Relaxed surfaces of CdZnSe2 (I-42d)

Miller indices refer to the conventional cell with roughly a = 5.9 Å, c = 11.7 Å. A slab's termination, or an adsorbate's site, needn't be the most stable one. Unless it was free, the lattice is the bulk crystal's, which may come from another functional.

A (110) slab (6 Cd, 12 Se and 6 Zn atoms), relaxed in r2SCAN:
24
Lattice="7.181 0 0 -2.2964 6.8039 0 0 0 25.0834" pbc="T T F"
Se -1.166 5.852 7.022
Se 3.659 2.694 7.241
Cd 3.319 0.186 7.797
Zn 5.782 3.626 7.827
Se 0.168 2.586 9.315
Zn 2.528 3.351 9.288
Cd -2.226 6.733 9.264
Se 2.497 5.8 9.585
Se 3.617 2.405 11.332
Se -0.991 6.004 11.545
Cd -1.085 3.345 11.554
Zn 1.36 6.752 11.567
Cd 2.506 3.345 13.53
Se 2.6 6.004 13.538
Zn -2.23 6.752 13.516
Se 0.027 2.405 13.751
Se -1.093 5.8 15.499
Se 3.759 2.586 15.769
Zn -1.062 3.351 15.795
Cd 1.365 6.733 15.819
Cd 6.909 0.186 17.287
Zn 2.191 3.626 17.256
Se 0.069 2.694 17.843
Se 2.425 5.852 18.062

A (102) slab (10 Cd, 20 Se and 10 Zn atoms), relaxed in r2SCAN:
40
Lattice="5.9225 0 0 0 16.6259 0 0 0 22.9239" pbc="T T F"
Se 4.479 2.251 7.04
Se 4.592 6.229 7.146
Se 4.259 14.533 7.134
Se 4.369 10.199 7.257
Cd 5.599 0.031 7.74
Zn 5.611 4.189 7.828
Cd 5.598 12.416 7.765
Zn 5.612 8.26 7.856
Cd 3.109 2.067 9.288
Cd 3.099 6.211 9.317
Se 1.571 8.383 9.329
Zn 3.075 10.346 9.311
Se 1.75 12.432 9.341
Zn 3.098 14.512 9.27
Se 1.443 4.136 9.453
Se 1.617 16.492 9.464
Se 4.514 14.609 11.32
Cd 0.09 12.409 11.411
Zn 0.109 16.565 11.41
Se 4.687 2.015 11.462
Zn 0.109 4.091 11.514
Cd 0.09 8.247 11.513
Se 4.341 10.328 11.462
Se 4.514 6.047 11.604
Se 1.617 4.164 13.46
Se 1.443 16.52 13.47
Cd 3.109 1.963 13.636
Se 1.75 8.224 13.583
Zn 3.075 10.311 13.613
Se 1.571 12.274 13.595
Cd 3.099 14.445 13.607
Zn 3.098 6.144 13.654
Zn 5.612 12.396 15.068
Zn 5.611 16.467 15.096
Cd 5.599 3.999 15.184
Cd 5.598 8.24 15.159
Se 4.369 10.457 15.667
Se 4.259 6.123 15.79
Se 4.592 14.427 15.778
Se 4.479 1.779 15.884

A (100) slab (8 Cd, 16 Se and 8 Zn atoms), relaxed in r2SCAN:
32
Lattice="5.9225 0 0 0 11.6668 0 0 0 26.2251" pbc="T T F"
Cd 5.858 0.094 8.43
Zn 0.058 5.744 8.444
Se 1.585 7.396 8.439
Se 4.433 4.119 8.612
Se 4.086 10.081 8.597
Se 1.735 1.714 8.79
Zn 2.964 0.014 10.139
Cd 2.967 5.806 10.113
Cd 5.878 8.745 10.108
Zn 0.041 2.916 10.171
Se 4.497 1.423 11.491
Se 1.613 10.215 11.606
Se 1.299 4.416 11.657
Se 4.437 7.263 11.78
Cd 2.99 2.936 13.056
Zn 2.94 8.736 13.059
Zn 5.901 5.848 13.166
Cd 0.029 11.647 13.169
Se 1.475 7.32 14.445
Se 4.575 4.368 14.619
Se 4.26 10.168 14.568
Se 1.536 1.493 14.734
Zn 3.003 0 16.054
Zn 0.002 2.902 16.086
Cd 2.917 5.838 16.117
Cd 0.005 8.778 16.112
Se 4.696 1.203 17.435
Se 1.125 4.502 17.628
Se 1.472 10.465 17.613
Cd 2.897 2.823 17.795
Se 4.546 7.187 17.787
Zn 3.02 8.839 17.781

A (103) slab (16 Cd, 32 Se and 16 Zn atoms), relaxed in r2SCAN with the first 22 atoms held:
64
Lattice="11.0327 0 0 3.1793 11.4104 0 0 0 27.3831" pbc="T T F"
Zn 11.685 2.892 11.66
Zn 13.275 8.598 11.66
Se 2.969 3.612 12.066
Se 4.558 9.318 12.066
Zn 4.579 1.798 12.472
Zn 6.169 7.503 12.472
Se 6.807 2.715 12.97
Se 8.396 8.42 12.97
Cd 8.506 0.704 13.285
Cd 10.095 6.409 13.285
Se 10.911 1.743 13.692
Se 12.5 7.448 13.692
Cd 2.989 5.315 14.098
Cd 4.579 11.02 14.098
Se 3.894 0.452 14.414
Se 5.483 6.157 14.414
Zn 6.916 4.221 14.911
Zn 8.506 9.926 14.911
Se 9.232 4.941 15.317
Se 10.822 10.646 15.317
Zn 10.843 3.127 15.723
Zn 12.432 8.832 15.723
Se 12.379 10.517 6.941
Se 4.113 3.635 7.75
Se 5.637 9.235 7.806
Cd 3.047 9.002 7.918
Cd 2.104 2.434 8.494
Se 7.824 2.426 8.591
Se 9.339 8.139 8.623
Zn 8.953 0.29 8.915
Zn 5.543 2.03 8.866
Zn 7.022 7.677 8.935
Zn 10.801 6.649 9.688
Se 2.137 7.118 9.674
Se 0.368 1.278 9.797
Cd 3.823 5.105 10
Cd 5.384 10.701 9.963
Se 4.62 0.425 10.425
Se 6.247 6.044 10.504
Cd 7.792 3.847 10.763
Cd 9.383 9.674 10.785
Se 11.848 10.559 11.149
Se 10.244 4.829 11.157
Se 2.066 4.009 16.218
Se 3.615 9.803 16.24
Cd 3.694 1.916 16.642
Cd 5.239 7.755 16.572
Se 6.162 3.019 16.921
Se 7.7 8.765 16.918
Cd 7.704 0.831 17.427
Cd 9.235 6.669 17.377
Se 10.287 1.621 17.615
Zn 2.454 5.871 17.669
Se 11.727 7.51 17.702
Zn 6.15 4.88 18.427
Zn 7.93 10.553 18.533
Zn 4.071 10.882 18.489
Se 2.975 0.674 18.795
Se 4.444 6.462 18.761
Cd 9.312 3.5 18.871
Cd 12.028 9.572 19.468
Se 8.166 5.551 19.595
Se 9.956 11.135 19.609
Se 3.239 9.963 20.443
